Relaxed structures: Ta2NbMoS8

In Ta2NbMoS8, one S atom in 16 (next to 2 Mo and 1 Ta) was replaced by Br or Te. All runs used one cell of 24 atoms, in which the atoms and the lattice relaxed.

Ta2NbMoS8 (Pmm2), relaxed in HSE06+D3(BJ):
{"group": "Pmm2", "cell": {"a": 3.241, "b": 11.801, "c": 5.628}, "sites": [["Mo", "1d", 0.5, 0.5, 0.8322], ["Nb", "1c", 0.5, 0, 0.4906], ["S", "2g", 0, 0.1344, 0.3344], ["S", "2g", 0, 0.372, 0.9954], ["S", "2h", 0.5, 0.13, 0.8306], ["S", "2h", 0.5, 0.3694, 0.5056], ["Ta", "1a", 0, 0, 0.0097], ["Ta", "1b", 0, 0.5, 0.3391]]}

Br substituting for S (next to 2 Mo and 1 Ta) in Ta2NbMoS8 (Pmm2), 1 in 16, relaxed in r2SCAN+D3(BJ):
24
Lattice="6.5997 0 0 -3.2999 -0.0049 -5.7177 0 12.3187 0.0102" pbc="T T T"
Ta 3.3 12.293 -5.691
Ta 0 12.293 -5.633
S 3.3 1.524 -3.802
S 0 1.589 -3.821
Ta 0 6.214 -3.804
Ta 3.3 6.213 -3.762
S 0 10.691 -3.807
S 3.3 10.752 -3.792
Nb -1.595 12.297 -2.881
Nb 1.595 12.297 -2.881
S 1.649 4.664 -2.846
S 4.951 4.664 -2.846
S 1.661 7.747 -2.821
S 4.939 7.747 -2.821
Mo 1.683 6.189 -0.97
Mo 4.917 6.189 -0.97
S 1.662 1.517 -0.95
S 4.938 1.517 -0.95
S 1.66 10.761 -0.936
S 4.94 10.761 -0.936
Br 0 4.439 -0.011
S 3.3 4.684 -0.018
S 0 7.645 -0.013
S 3.3 7.724 -0.034

Br substituting for S (next to 2 Mo and 1 Ta) in Ta2NbMoS8 (Pmm2), 1 in 16, relaxed in rVV10:
24
Lattice="6.6833 0 0 -3.3417 -0.0034 -5.7904 0 12.3969 0.0071" pbc="T T T"
Ta 3.342 12.373 -5.756
Ta 0 12.373 -5.73
S 0 1.597 -3.867
S 3.342 1.564 -3.855
Ta 0 6.255 -3.852
S 0 10.764 -3.857
Ta 3.342 6.256 -3.808
S 3.342 10.793 -3.85
S 1.67 4.681 -2.882
S 5.013 4.681 -2.882
S 1.681 7.813 -2.855
S 5.002 7.813 -2.855
Nb -1.646 12.377 -2.922
Nb 1.646 12.377 -2.922
S 1.678 1.544 -0.965
S 5.005 1.544 -0.965
Mo 1.707 6.228 -0.982
Mo 4.976 6.228 -0.982
S 1.675 10.814 -0.954
S 5.009 10.814 -0.954
Br 0 4.444 -0.012
S 3.342 4.697 -0.017
S 0 7.706 -0.012
S 3.342 7.79 -0.031

Br substituting for S (next to 2 Mo and 1 Ta) in Ta2NbMoS8 (Pmm2), 1 in 16, relaxed in HSE06+D3(BJ):
24
Lattice="6.5022 0 0 -3.2511 -0.0057 -5.6349 0 11.8807 0.0121" pbc="T T T"
Ta -3.251 11.853 -5.622
Ta 0 11.854 -5.544
S 0 1.596 -3.769
S 0 10.248 -3.753
S 3.251 1.511 -3.741
Ta 0 5.987 -3.74
Ta 3.251 5.992 -3.705
S 3.251 10.326 -3.729
S 1.626 4.44 -2.792
S 4.877 4.44 -2.792
S 1.634 7.522 -2.768
S 4.868 7.522 -2.768
Nb -1.559 11.86 -2.843
Nb 1.559 11.86 -2.843
S 1.643 1.515 -0.947
S 4.859 1.515 -0.947
Mo 1.654 5.969 -0.949
Mo 4.848 5.969 -0.949
S 1.641 10.325 -0.931
S 4.861 10.325 -0.931
Br 0 4.249 -0.011
S 3.251 4.466 -0.019
S 0 7.435 -0.013
S 3.251 7.494 -0.035

Te substituting for S (next to 2 Mo and 1 Ta) in Ta2NbMoS8 (Pmm2), 1 in 16, relaxed in r2SCAN+D3(BJ):
24
Lattice="6.6164 0 0 -3.3082 -0.0054 -5.7466 0 12.4483 0.0112" pbc="T T T"
Ta 0 12.391 -5.655
Ta 3.308 12.385 -5.713
S 3.308 1.487 -3.822
S 0 1.559 -3.839
Ta 0 6.32 -3.812
Ta 3.308 6.324 -3.764
S 0 10.794 -3.822
S 3.308 10.853 -3.806
S 1.656 4.771 -2.861
S 4.96 4.771 -2.861
S -1.646 7.859 -2.853
S 1.646 7.859 -2.853
Nb -1.596 12.397 -2.892
Nb 1.596 12.397 -2.892
S 1.666 1.479 -0.952
S 4.951 1.479 -0.952
Mo 1.692 6.304 -0.983
Mo 4.925 6.304 -0.983
S 1.665 10.86 -0.939
S 4.951 10.86 -0.939
Te 0 4.402 -0.034
S 3.308 4.792 -0.013
S 0 7.741 -0.025
S 3.308 7.832 -0.006

Te substituting for S (next to 2 Mo and 1 Ta) in Ta2NbMoS8 (Pmm2), 1 in 16, relaxed in rVV10:
24
Lattice="6.698 0 0 -3.349 -0.0048 -5.8173 0 12.535 0.0098" pbc="T T T"
Ta 3.349 12.468 -5.775
Ta 0 12.476 -5.748
S 3.349 1.524 -3.873
S 0 1.565 -3.883
Ta 0 6.367 -3.866
S 0 10.873 -3.867
S 3.349 10.899 -3.859
Ta 3.349 6.376 -3.818
S 1.677 4.797 -2.896
S 5.021 4.797 -2.896
S 1.666 7.928 -2.885
S 5.032 7.928 -2.885
Nb -1.647 12.483 -2.929
Nb 1.647 12.483 -2.929
S 1.681 1.503 -0.965
S 5.017 1.503 -0.965
Mo 1.713 6.35 -0.987
Mo 4.985 6.35 -0.987
S 1.68 10.918 -0.954
S 5.018 10.918 -0.954
Te 0 4.404 -0.033
S 3.349 4.81 -0.01
S 0 7.816 -0.024
S 3.349 7.906 -0.005

Te substituting for S (next to 2 Mo and 1 Ta) in Ta2NbMoS8 (Pmm2), 1 in 16, relaxed in HSE06+D3(BJ):
24
Lattice="6.5141 0 0 -3.2571 -0.0109 -5.6608 0 11.9846 0.0233" pbc="T T T"
Ta 0 11.933 -5.559
Ta 3.257 11.919 -5.631
S 3.257 1.483 -3.765
S 0 1.571 -3.787
Ta 0 6.067 -3.775
S 0 10.334 -3.754
Ta 3.257 6.085 -3.671
S 3.257 10.404 -3.734
S 1.636 4.524 -2.797
S 4.878 4.524 -2.797
S 1.619 7.61 -2.787
S 4.895 7.61 -2.787
Nb -1.562 11.942 -2.844
Nb 1.562 11.942 -2.844
S 1.645 1.486 -0.954
S 4.869 1.486 -0.954
Mo 1.644 6.061 -0.946
Mo 4.87 6.061 -0.946
S 1.646 10.407 -0.926
S 4.868 10.407 -0.926
Te 0 4.183 -0.033
S 3.257 4.537 -0.003
S 0 7.507 -0.027
S 3.257 7.592 0.005
